Relaxed structures from a DFT study of interstitial O at the 1/2⟨111⟩ edge dislocation in W (Im-3m)

They can include metastable forms and reference structures, such as a clean host or a free molecule. Learned potentials proposed many of the starting structures, and made any amorphous part.

The defect in the dipole's cell (OW609), relaxed in PBEsol with the first 431 atoms held:
610
Lattice="39.8148 0 0 0.4843 31.2347 -2.5757 0 0 7.7272" pbc="T T T"
W 19.298 15.622 -1.289
W 0.711 15.689 -1.291
W 3.355 15.82 -1.294
W 16.659 15.759 -1.286
W 6.01 15.929 -1.294
W 14.012 15.882 -1.284
W 8.679 15.984 -1.291
W 11.351 15.967 -1.287
W 0.592 20.234 -1.29
W 19.429 20.182 -1.291
W 3.272 20.339 -1.292
W 16.762 20.297 -1.286
W 5.967 20.417 -1.292
W 11.377 20.444 -1.288
W 14.076 20.389 -1.286
W 8.672 20.455 -1.29
W 3.152 24.807 -1.289
W 16.925 24.777 -1.291
W 5.909 24.88 -1.291
W 8.663 24.918 -1.29
W 11.415 24.911 -1.289
W 14.168 24.861 -1.289
W 19.92 29.047 -1.291
W 40.011 29.091 -1.287
W 3.028 29.21 -1.289
W 17.08 29.177 -1.29
W 5.849 29.31 -1.29
W 14.257 29.289 -1.29
W 8.653 29.368 -1.291
W 11.45 29.361 -1.29
W 5.374 9.097 -0.057
W 7.901 9.272 -0.063
W 0.574 0.068 -0.001
W 17.627 0.074 -0.002
W 3.426 0.197 -0.001
W 14.772 0.211 -0.003
W 6.273 0.311 -0.003
W 11.928 0.324 0
W 9.102 0.365 -0.002
W 26.237 4.12 -0.001
W 29.012 4.095 0
W 31.789 4.123 0.001
W 23.455 4.192 0
W 34.573 4.195 0
W 20.657 4.295 0.002
W 37.372 4.295 -0.003
W 0.37 4.408 -0.006
W 17.84 4.415 0.005
W 3.21 4.536 -0.01
W 14.991 4.553 0.006
W 6.105 4.687 -0.01
W 12.079 4.715 -0.001
W 9.093 4.819 0
W 23.569 8.638 -0.002
W 26.292 8.576 -0.002
W 29.019 8.553 -0.001
W 31.748 8.574 0.001
W 34.474 8.634 0.002
W 20.855 8.729 0.001
W 37.193 8.722 -0.002
W 18.154 8.838 0.008
W 39.901 8.827 -0.008
W 2.76 8.949 -0.023
W 15.489 8.968 0.026
W 10.375 9.293 0.041
W 29.024 13.022 -0.001
W 31.713 13.048 0.002
W 23.664 13.137 -0.005
W 26.338 13.055 -0.004
W 34.39 13.124 0.003
W 37.052 13.234 0.002
W 21.007 13.252 -0.003
W 18.364 13.384 -0.001
W 39.701 13.363 0
W 2.523 13.502 -0.004
W 15.731 13.528 0.002
W 5.157 13.643 -0.005
W 7.801 13.742 -0.004
W 13.098 13.666 0.002
W 10.452 13.753 0
W 18.472 17.949 0.001
W 39.592 17.923 -0.003
W 2.43 18.047 -0.005
W 5.097 18.148 -0.005
W 15.82 18.071 0.002
W 7.779 18.21 -0.003
W 10.468 18.217 0
W 13.151 18.166 0.002
W 18.644 22.481 -0.005
W 2.308 22.552 -0.002
W 5.031 22.632 -0.004
W 15.933 22.578 -0.001
W 7.758 22.681 -0.003
W 10.486 22.687 -0.001
W 13.212 22.651 0
W 18.875 26.91 -0.005
W 2.158 26.983 0
W 16.072 27.02 -0.002
W 4.952 27.076 -0.002
W 7.733 27.134 -0.003
W 10.508 27.145 -0.002
W 13.285 27.104 -0.001
W 38.972 31.217 -0.001
W 12.895 9.13 0.063
W 7.845 6.914 1.249
W 22.458 2.027 1.288
W 36.509 2.071 1.286
W 19.623 2.152 1.289
W 39.346 2.193 1.285
W 2.385 2.325 1.284
W 16.77 2.29 1.288
W 13.895 2.44 1.286
W 5.261 2.468 1.286
W 8.141 2.579 1.282
W 11.014 2.568 1.288
W 28.098 6.325 1.287
W 30.85 6.332 1.288
W 22.591 6.436 1.289
W 25.346 6.362 1.287
W 33.605 6.383 1.288
W 19.829 6.534 1.292
W 36.365 6.465 1.286
W 17.058 6.646 1.3
W 39.13 6.564 1.281
W 2.091 6.674 1.271
W 4.908 6.789 1.259
W 14.248 6.765 1.31
W 11.331 6.902 1.325
W 25.418 10.831 1.284
W 28.12 10.79 1.286
W 30.826 10.796 1.288
W 33.528 10.847 1.29
W 22.728 10.913 1.284
W 36.219 10.936 1.29
W 20.054 11.022 1.287
W 38.894 11.047 1.287
W 17.401 11.149 1.293
W 1.731 11.175 1.279
W 4.355 11.326 1.27
W 14.775 11.3 1.302
W 6.958 11.479 1.267
W 9.565 11.543 1.288
W 12.173 11.461 1.306
W 22.818 15.442 1.283
W 20.178 15.576 1.285
W 38.766 15.598 1.287
W 1.592 15.734 1.284
W 17.539 15.714 1.289
W 14.896 15.844 1.292
W 4.239 15.86 1.281
W 12.24 15.945 1.29
W 6.899 15.955 1.283
W 9.57 15.986 1.287
W 1.483 20.271 1.284
W 17.653 20.261 1.288
W 4.169 20.369 1.283
W 6.868 20.435 1.285
W 12.278 20.431 1.289
W 14.973 20.361 1.29
W 9.574 20.457 1.287
W 1.309 24.746 1.289
W 17.845 24.745 1.283
W 4.072 24.835 1.286
W 15.086 24.836 1.286
W 6.828 24.898 1.285
W 9.58 24.921 1.286
W 12.332 24.899 1.287
W 1.141 29.131 1.288
W 18.025 29.135 1.285
W 3.97 29.246 1.286
W 6.786 29.336 1.285
W 12.383 29.343 1.285
W 15.196 29.255 1.286
W 9.586 29.374 1.285
W 3.644 8.994 2.544
W 6.228 9.16 2.504
W 8.746 9.3 2.54
W 18.579 0.028 2.575
W 1.525 0.112 2.575
W 4.377 0.238 2.574
W 15.724 0.166 2.573
W 7.218 0.338 2.571
W 12.874 0.291 2.574
W 10.042 0.362 2.574
W 27.163 4.106 2.575
W 29.937 4.099 2.576
W 32.716 4.143 2.576
W 24.384 4.164 2.575
W 35.505 4.226 2.575
W 21.591 4.258 2.577
W 38.308 4.331 2.572
W 1.313 4.449 2.568
W 18.781 4.373 2.579
W 15.946 4.505 2.583
W 4.167 4.583 2.566
W 7.089 4.737 2.574
W 13.058 4.661 2.581
W 10.076 4.81 2.566
W 24.476 8.614 2.573
W 27.2 8.563 2.574
W 29.928 8.555 2.576
W 32.656 8.59 2.577
W 21.758 8.696 2.575
W 35.381 8.661 2.577
W 19.052 8.8 2.581
W 38.098 8.755 2.572
W 0.982 8.865 2.564
W 16.375 8.921 2.593
W 13.754 9.07 2.625
W 11.222 9.255 2.642
W 27.232 13.038 2.573
W 29.921 13.024 2.576
W 24.554 13.105 2.571
W 32.607 13.068 2.578
W 21.891 13.211 2.572
W 35.28 13.158 2.579
W 19.244 13.339 2.574
W 37.936 13.276 2.577
W 0.766 13.408 2.574
W 16.608 13.479 2.577
W 3.401 13.55 2.571
W 13.976 13.623 2.578
W 6.037 13.683 2.571
W 11.336 13.732 2.577
W 8.685 13.758 2.573
W 19.353 17.905 2.576
W 0.66 17.966 2.572
W 16.705 18.033 2.577
W 3.317 18.084 2.57
W 14.043 18.138 2.578
W 5.99 18.174 2.571
W 8.675 18.219 2.573
W 11.364 18.205 2.576
W 16.838 22.548 2.574
W 3.215 22.581 2.572
W 14.12 22.63 2.576
W 5.939 22.653 2.572
W 8.667 22.688 2.573
W 11.395 22.68 2.575
W 3.09 27.016 2.574
W 17.005 26.986 2.572
W 5.88 27.1 2.573
W 8.658 27.144 2.573
W 11.433 27.137 2.574
W 14.212 27.08 2.574
W 20.015 31.216 2.575
W 3.022 6.712 3.841
W 5.87 6.835 3.829
W 5.223 11.382 3.842
W 7.826 11.514 3.846
W 23.399 1.989 3.863
W 20.57 2.109 3.864
W 37.454 2.111 3.861
W 0.48 2.236 3.86
W 17.724 2.243 3.864
W 3.342 2.372 3.86
W 14.856 2.39 3.862
W 6.223 2.512 3.862
W 11.973 2.532 3.86
W 9.099 2.584 3.859
W 26.263 6.345 3.862
W 29.015 6.322 3.863
W 31.768 6.345 3.864
W 23.51 6.408 3.863
W 34.524 6.407 3.863
W 20.75 6.499 3.866
W 37.286 6.497 3.86
W 0.238 6.599 3.854
W 17.984 6.607 3.872
W 15.193 6.724 3.884
W 8.96 6.919 3.85
W 12.319 6.864 3.899
W 26.318 10.813 3.861
W 29.022 10.786 3.862
W 31.728 10.808 3.864
W 23.624 10.882 3.859
W 34.427 10.874 3.866
W 20.943 10.983 3.861
W 37.113 10.971 3.865
W 18.283 11.105 3.866
W 39.78 11.088 3.86
W 2.609 11.222 3.852
W 15.648 11.246 3.874
W 13.041 11.413 3.883
W 10.437 11.53 3.874
W 21.058 15.53 3.86
W 37.005 15.508 3.865
W 39.646 15.643 3.862
W 18.419 15.668 3.863
W 2.473 15.778 3.858
W 15.778 15.802 3.867
W 5.124 15.897 3.857
W 13.127 15.916 3.867
W 7.788 15.974 3.86
W 10.46 15.981 3.864
W 18.542 20.222 3.863
W 2.377 20.306 3.859
W 15.868 20.331 3.865
W 5.068 20.395 3.859
W 7.77 20.447 3.861
W 13.178 20.412 3.865
W 10.476 20.453 3.863
W 18.767 24.71 3.857
W 2.231 24.778 3.863
W 16.005 24.808 3.861
W 4.99 24.859 3.861
W 7.746 24.911 3.861
W 10.498 24.919 3.862
W 13.25 24.882 3.862
W 18.971 29.092 3.86
W 2.086 29.171 3.863
W 16.137 29.217 3.861
W 4.91 29.28 3.861
W 13.319 29.319 3.861
W 7.72 29.356 3.861
W 10.518 29.371 3.861
W 16.676 0.12 5.149
W 5.325 0.277 5.149
W 13.822 0.253 5.149
W 8.161 0.356 5.148
W 36.438 4.259 5.149
W 39.246 4.369 5.146
W 2.259 4.491 5.142
W 5.133 4.634 5.141
W 11.078 4.768 5.137
W 25.384 8.593 5.149
W 39.001 8.79 5.146
W 1.873 8.905 5.135
W 4.513 9.043 5.108
W 7.064 9.223 5.073
W 28.128 13.027 5.149
W 25.445 13.078 5.147
W 22.777 13.173 5.147
W 20.125 13.295 5.148
W 1.645 13.455 5.149
W 4.278 13.598 5.146
W 6.918 13.717 5.147
W 1.544 18.008 5.147
W 4.206 18.118 5.146
W 6.884 18.195 5.147
W 17.742 22.515 5.148
W 4.122 22.608 5.147
W 6.848 22.669 5.148
W 17.939 26.949 5.147
W 6.806 27.119 5.148
W 9.583 27.148 5.149
W 15.141 27.052 5.149
W 39.438 0.025 5.15
W 2.475 0.155 5.151
W 10.984 0.347 5.151
W 25.311 4.14 5.151
W 28.088 4.098 5.151
W 30.863 4.108 5.152
W 22.524 4.224 5.152
W 33.644 4.167 5.151
W 19.72 4.334 5.154
W 16.896 4.459 5.158
W 14.028 4.606 5.156
W 8.095 4.783 5.159
W 28.11 8.556 5.15
W 30.838 8.562 5.152
W 33.565 8.611 5.153
W 22.663 8.666 5.15
W 36.287 8.69 5.151
W 19.952 8.763 5.154
W 17.263 8.878 5.163
W 14.616 9.017 5.187
W 12.057 9.2 5.225
W 9.556 9.3 5.156
W 30.817 13.033 5.152
W 33.499 13.094 5.154
W 36.167 13.195 5.154
W 38.819 13.319 5.152
W 17.486 13.431 5.151
W 14.854 13.577 5.154
W 12.218 13.703 5.154
W 9.568 13.762 5.15
W 20.233 17.86 5.15
W 17.589 17.992 5.153
W 14.932 18.106 5.154
W 9.572 18.221 5.15
W 12.259 18.189 5.153
W 1.403 22.52 5.151
W 15.027 22.606 5.151
W 9.577 22.69 5.15
W 12.304 22.668 5.151
W 1.223 26.947 5.152
W 4.022 27.047 5.15
W 12.358 27.123 5.15
W 20.968 31.17 5.151
W 35.567 2.032 6.438
W 21.515 2.067 6.44
W 18.675 2.197 6.44
W 38.399 2.151 6.436
W 1.431 2.28 6.436
W 15.814 2.339 6.439
W 4.301 2.42 6.437
W 12.933 2.49 6.436
W 7.182 2.55 6.436
W 10.057 2.582 6.439
W 27.181 6.332 6.438
W 29.933 6.325 6.439
W 24.428 6.383 6.439
W 32.686 6.362 6.44
W 35.444 6.435 6.438
W 21.671 6.467 6.441
W 38.208 6.53 6.435
W 1.163 6.636 6.426
W 18.907 6.569 6.446
W 3.961 6.749 6.413
W 6.849 6.882 6.393
W 27.219 10.799 6.437
W 29.924 10.788 6.439
W 32.629 10.825 6.441
W 21.835 10.947 6.436
W 24.52 10.855 6.435
W 35.324 10.903 6.442
W 38.005 11.008 6.439
W 0.849 11.131 6.433
W 19.167 11.063 6.44
W 16.523 11.196 6.447
W 3.483 11.273 6.424
W 6.089 11.435 6.417
W 8.694 11.537 6.429
W 21.938 15.485 6.435
W 37.886 15.553 6.44
W 16.128 6.685 6.456
W 13.293 6.811 6.466
W 10.273 6.922 6.451
W 13.906 11.357 6.457
W 11.304 11.501 6.455
W 27.289 19.735 -1.302
W 29.904 19.692 -1.278
W 32.514 19.803 -1.271
W 24.686 19.886 -1.304
W 22.07 20.047 -1.295
W 35.118 19.97 -1.282
W 37.75 20.11 -1.288
W 28.045 24.228 -1.271
W 25.231 24.429 -1.307
W 34.674 24.494 -1.273
W 22.448 24.559 -1.306
W 37.446 24.606 -1.283
W 0.393 24.712 -1.287
W 19.683 24.675 -1.296
W 28.54 28.654 -1.285
W 31.421 28.697 -1.288
W 25.661 28.75 -1.285
W 34.307 28.831 -1.291
W 22.776 28.91 -1.289
W 37.171 28.967 -1.288
W 31.828 24.346 -1.219
W 26.531 22.037 -0.054
W 26.376 17.534 -0.003
W 29.027 17.477 -0.002
W 31.68 17.523 0.002
W 34.32 17.644 0.001
W 23.739 17.665 -0.005
W 21.11 17.811 -0.002
W 36.952 17.786 -0.001
W 29.039 21.94 -0.002
W 23.969 22.223 -0.027
W 34.094 22.2 0.024
W 36.731 22.336 0.008
W 21.326 22.365 -0.011
W 39.415 22.45 0.001
W 27.507 26.457 0.023
W 30.53 26.498 0.037
W 24.546 26.647 -0.005
W 33.49 26.619 0.002
W 21.69 26.788 -0.008
W 36.354 26.757 0.005
W 39.17 26.874 0.001
W 27.611 30.893 0.003
W 30.434 30.886 0.005
W 24.774 30.991 0.002
W 33.273 30.969 -0.002
W 21.918 31.126 0
W 36.123 31.091 -0.003
W 31.534 22.015 0.058
W 25.277 1.925 1.288
W 28.078 1.87 1.289
W 30.874 1.887 1.288
W 33.685 1.965 1.287
W 25.468 15.326 1.282
W 28.136 15.26 1.285
W 30.808 15.268 1.289
W 33.473 15.345 1.292
W 36.124 15.464 1.29
W 28.158 19.708 1.275
W 30.774 19.725 1.298
W 25.549 19.822 1.271
W 33.379 19.858 1.301
W 22.943 19.994 1.278
W 35.992 20.019 1.291
W 20.31 20.137 1.285
W 38.634 20.152 1.287
W 29.754 24.315 1.313
W 26.223 24.369 1.255
W 32.791 24.411 1.291
W 23.38 24.518 1.27
W 35.599 24.533 1.303
W 20.605 24.638 1.278
W 38.368 24.642 1.291
W 26.623 28.708 1.294
W 29.497 28.654 1.3
W 32.389 28.744 1.282
W 23.732 28.861 1.288
W 35.264 28.878 1.286
W 20.868 29.004 1.285
W 38.122 29.01 1.289
W 27.366 21.975 2.524
W 24.834 22.167 2.537
W 27.26 17.505 2.57
W 29.914 17.481 2.575
W 24.618 17.618 2.572
W 32.562 17.558 2.575
W 35.198 17.691 2.577
W 21.988 17.764 2.574
W 37.831 17.832 2.574
W 29.85 21.938 2.609
W 32.379 22.083 2.611
W 34.964 22.248 2.593
W 22.213 22.322 2.561
W 19.541 22.442 2.57
W 37.622 22.375 2.58
W 0.502 22.485 2.576
W 28.511 26.395 2.599
W 31.542 26.526 2.578
W 25.513 26.594 2.562
W 22.638 26.744 2.567
W 34.453 26.668 2.58
W 37.295 26.798 2.579
W 19.81 26.873 2.57
W 40.106 26.911 2.577
W 25.722 30.949 2.577
W 28.553 30.875 2.581
W 31.38 30.905 2.578
W 34.222 31.009 2.574
W 22.87 31.08 2.577
W 37.073 31.133 2.573
W 26.416 19.773 3.846
W 27.125 24.305 3.811
W 30.947 24.296 3.782
W 24.32 24.479 3.84
W 26.213 1.899 3.865
W 29.008 1.868 3.865
W 31.809 1.907 3.864
W 34.625 1.998 3.863
W 26.355 15.296 3.859
W 29.027 15.254 3.862
W 31.699 15.287 3.866
W 23.7 15.399 3.858
W 34.359 15.381 3.867
W 29.028 19.68 3.854
W 31.637 19.77 3.881
W 23.816 19.945 3.853
W 34.244 19.918 3.871
W 21.192 20.093 3.858
W 36.869 20.065 3.865
W 39.519 20.193 3.861
W 33.726 24.455 3.886
W 21.525 24.599 3.851
W 36.526 24.568 3.871
W 39.286 24.678 3.866
W 27.578 28.659 3.866
W 30.453 28.662 3.872
W 24.694 28.808 3.864
W 33.348 28.787 3.861
W 36.22 28.924 3.862
W 21.82 28.959 3.862
W 39.067 29.051 3.865
W 28.143 17.483 5.148
W 25.497 17.574 5.148
W 22.864 17.714 5.147
W 38.712 17.878 5.149
W 28.204 21.889 5.122
W 25.695 22.116 5.107
W 23.097 22.275 5.129
W 20.437 22.404 5.143
W 29.465 26.418 5.142
W 23.587 26.699 5.141
W 20.749 26.832 5.144
W 35.173 31.049 5.15
W 38.025 31.176 5.149
W 30.798 17.496 5.152
W 33.44 17.6 5.151
W 36.074 17.74 5.151
W 30.702 21.923 5.191
W 33.227 22.145 5.189
W 35.844 22.293 5.162
W 38.517 22.412 5.154
W 26.489 26.524 5.156
W 32.527 26.575 5.162
W 35.409 26.714 5.157
W 38.233 26.837 5.153
W 26.67 30.915 5.152
W 29.492 30.873 5.155
W 32.324 30.934 5.152
W 23.824 31.034 5.154
O 29.956 24.426 5.57
W 27.146 1.88 6.44
W 29.942 1.874 6.44
W 32.746 1.933 6.44
W 24.34 1.955 6.44
W 27.245 15.274 6.435
W 29.918 15.256 6.44
W 32.587 15.313 6.442
W 24.583 15.36 6.433
W 35.242 15.422 6.442
